Relaxed structures from a DFT study of perovskite CaTiO3 with 1 Sc for Ti and 1 F for O in 8 formula units; lowest arrangement found, stress-free

They can include metastable forms, forms that only their symmetry keeps from distorting, and reference structures, such as a clean host or a free molecule. Many lattices were held, and may come from another functional. Learned potentials proposed many of the starting structures, and made any amorphous part.

A crystal, started in the perovskite structure (8 Ca, 1 F, 23 O, 1 Sc and 7 Ti atoms), loosely relaxed in PBEsol with the lattice free:
40
Lattice="7.652 -0.0886 -0.0105 -0.0886 7.6866 -0.0059 -0.0105 -0.0059 7.6212" pbc="T T T"
Ca 0.098 3.692 0.016
O 1.425 5.539 0.037
Ca 3.987 7.447 0.019
Ca 0.124 7.563 0.012
O 2.252 0.003 1.524
O 3.79 5.415 1.525
O -0.008 1.623 1.591
O 6.031 3.782 1.585
Ti 1.94 1.99 1.85
Ti 5.78 1.895 1.851
Ti 1.926 5.827 1.866
Ti 5.726 5.756 1.863
O 5.438 -0.05 2.149
O 3.818 2.204 2.18
O 1.578 3.811 2.233
O -0.065 6.099 2.225
Ca 3.751 0.243 3.72
Ca 3.626 3.99 3.732
Ca 7.422 4.025 3.723
O 2.317 6.034 3.717
Ca 7.462 0.084 3.769
O 1.719 1.454 3.812
O 6.08 2.068 3.778
O 5.453 5.349 3.764
O 1.485 3.778 5.268
O 7.537 6.079 5.338
O 5.378 -0.049 5.396
O 3.79 2.228 5.387
Ti 1.894 2.06 5.61
Ti 5.669 5.789 5.644
Ti 5.786 1.918 5.687
Sc 1.854 5.713 5.679
O 0.002 1.553 5.994
O 6.066 3.755 5.973
O 3.84 5.37 6.033
F 2.317 0.044 6.134
O 5.372 1.658 7.594
O 2.089 2.332 7.588
Ca 4.042 3.681 7.581
O 5.931 6.069 7.6

A crystal, started in the perovskite structure (8 Ca, 1 F, 23 O, 1 Sc and 7 Ti atoms), loosely relaxed in PBEsol with the lattice free:
40
Lattice="7.6475 0.0124 -0.0831 0.0124 7.6569 0.004 -0.0831 0.004 7.6529" pbc="T T T"
O 6.054 5.445 -0.054
O 1.582 6.162 0.041
Ca 3.618 7.655 0.14
Ca 7.488 0.022 0.175
O 5.493 0.026 1.506
O 3.813 5.472 1.539
O 3.794 2.25 1.568
O 1.512 3.839 1.636
Ti 5.691 1.934 1.85
Ti 1.889 5.706 1.877
Ti 5.714 5.77 1.884
Ti 1.898 1.886 1.958
O 7.614 1.64 2.122
O 2.257 0.046 2.16
O 5.914 3.843 2.193
O 7.611 6.075 2.156
Ca 3.924 3.858 3.565
Ca 0.152 3.839 3.661
O 2.206 5.405 3.742
O 5.382 6.07 3.749
Ca 7.304 0.023 3.804
O 5.393 1.61 3.756
O 2.154 2.281 3.812
Ca 3.7 7.657 3.998
F 1.547 0.049 5.18
O 7.521 5.348 5.334
O 7.583 2.278 5.36
O 5.24 3.805 5.476
Ti 5.722 1.987 5.657
Sc 1.863 5.694 5.737
Ti 5.702 5.816 5.721
Ti 1.922 2.036 5.816
O 6.114 0.014 5.869
O 3.722 1.509 5.96
O 3.831 6.161 6.011
O 2.139 3.77 6.241
Ca 0.007 3.838 7.476
Ca 4.045 3.872 7.542
O 1.516 1.527 7.601
O 5.928 2.232 7.583

A crystal, started in the perovskite structure (8 Ca, 1 F, 23 O, 1 Sc and 7 Ti atoms), relaxed in PBEsol with the lattice free:
40
Lattice="7.6239 0.0044 -0.0096 0.0043 7.686 0.0933 -0.0096 0.0932 7.6502" pbc="T T T"
O 6.015 1.632 0.012
O 2.215 6.195 0.125
Ca 3.805 0.143 0.234
Ca 3.865 4.049 0.254
O 3.81 2.154 1.582
O 1.608 3.872 1.591
O 5.998 3.874 1.627
O 7.597 6.158 1.721
Ti 5.712 1.932 1.925
Ti 1.91 1.896 1.993
Ti 1.881 5.725 1.957
Ti 5.712 5.76 1.996
O 5.436 0.043 2.216
O 3.811 5.435 2.203
O 2.189 0.064 2.274
O 7.617 1.751 2.284
Ca 7.616 3.748 3.643
Ca 7.566 7.469 3.688
O 5.41 2.298 3.839
O 1.531 5.485 3.821
Ca 3.868 0.276 3.926
O 2.2 2.325 3.857
O 6.047 5.5 3.857
Ca 3.853 4.051 4.059
F 1.464 0.136 5.324
O 3.867 6.114 5.339
O 6.069 0.114 5.405
O 0 2.42 5.566
Ti 5.785 1.946 5.724
Ti 1.986 2.124 5.838
Sc 1.912 5.799 5.817
Ti 5.685 5.787 5.849
O 3.776 1.535 5.945
O 5.356 3.924 6.082
O 2.325 3.863 6.172
O 7.547 5.623 6.225
O 1.585 1.655 7.645
Ca 7.57 3.722 7.578
Ca 7.577 7.625 7.565
O 5.349 6.188 7.713

A crystal, started in the perovskite structure (8 Ca, 1 F, 23 O, 1 Sc and 7 Ti atoms), relaxed in r2SCAN+rVV10 with the lattice free:
40
Lattice="7.6376 0.0045 -0.0079 0.0045 7.6886 0.083 -0.0079 0.0829 7.6584" pbc="T T T"
O 6.015 1.632 0.013
O 2.218 6.188 0.12
Ca 3.818 0.139 0.222
Ca 3.87 4.049 0.244
O 3.816 2.149 1.592
O 1.622 3.868 1.592
O 6.001 3.87 1.632
O 7.612 6.144 1.718
Ti 5.724 1.938 1.923
Ti 1.912 1.903 1.98
Ti 1.891 5.739 1.956
Ti 5.724 5.773 1.986
O 5.452 0.037 2.216
O 3.82 5.446 2.203
O 2.182 0.058 2.279
O 7.63 1.75 2.274
Ca 7.63 3.751 3.65
Ca 7.586 7.484 3.691
O 5.427 2.287 3.842
O 1.544 5.48 3.82
Ca 3.871 0.261 3.922
O 2.196 2.314 3.86
O 6.055 5.5 3.859
Ca 3.857 4.041 4.047
F 1.476 0.127 5.337
O 6.078 0.104 5.418
O 3.876 6.109 5.355
O 0.001 2.401 5.573
Ti 5.788 1.947 5.731
Ti 1.985 2.114 5.835
Sc 1.915 5.791 5.816
Ti 5.701 5.789 5.834
O 3.783 1.532 5.945
O 5.371 3.913 6.08
O 2.319 3.85 6.174
O 7.561 5.615 6.218
Ca 7.588 3.727 7.589
Ca 7.592 7.625 7.569
O 1.598 1.641 7.653
O 5.37 6.172 7.717

A crystal, started in the perovskite structure (8 Ca, 1 F, 23 O, 1 Sc and 7 Ti atoms), relaxed in LDA with the lattice free:
40
Lattice="7.546 0.0047 -0.009 0.0048 7.5957 0.0994 -0.009 0.0991 7.576" pbc="T T T"
O 5.961 1.594 0.02
O 5.299 6.022 0.074
O 2.211 6.116 0.13
Ca 3.771 0.15 0.237
Ca 3.824 4.025 0.257
O 3.77 2.131 1.564
O 1.583 3.813 1.585
O 5.948 3.821 1.612
O 7.523 6.093 1.707
Ti 1.878 1.897 1.927
Ti 5.657 1.927 1.903
Ti 1.877 5.698 1.956
Ti 5.655 5.719 1.968
O 5.37 0.034 2.208
O 3.774 5.355 2.197
O 2.173 0.047 2.26
O 7.538 1.718 2.282
Ca 7.541 3.702 3.596
Ca 7.492 7.387 3.661
O 2.188 2.291 3.833
O 5.346 2.275 3.808
O 1.507 5.408 3.797
O 5.998 5.424 3.835
Ca 3.819 0.303 3.885
Ca 3.811 4.013 4.031
F 1.435 0.137 5.282
O 3.827 6.052 5.281
O 6.014 0.103 5.351
O 0.006 2.396 5.516
Ti 5.698 1.955 5.68
Ti 1.953 2.106 5.75
Sc 1.893 5.736 5.765
Ti 5.637 5.754 5.764
O 3.743 1.508 5.898
O 5.297 3.869 6.036
O 2.313 3.821 6.124
O 7.474 5.554 6.189
Ca 7.496 3.687 7.5
Ca 7.501 7.541 7.476
O 1.563 1.63 7.586
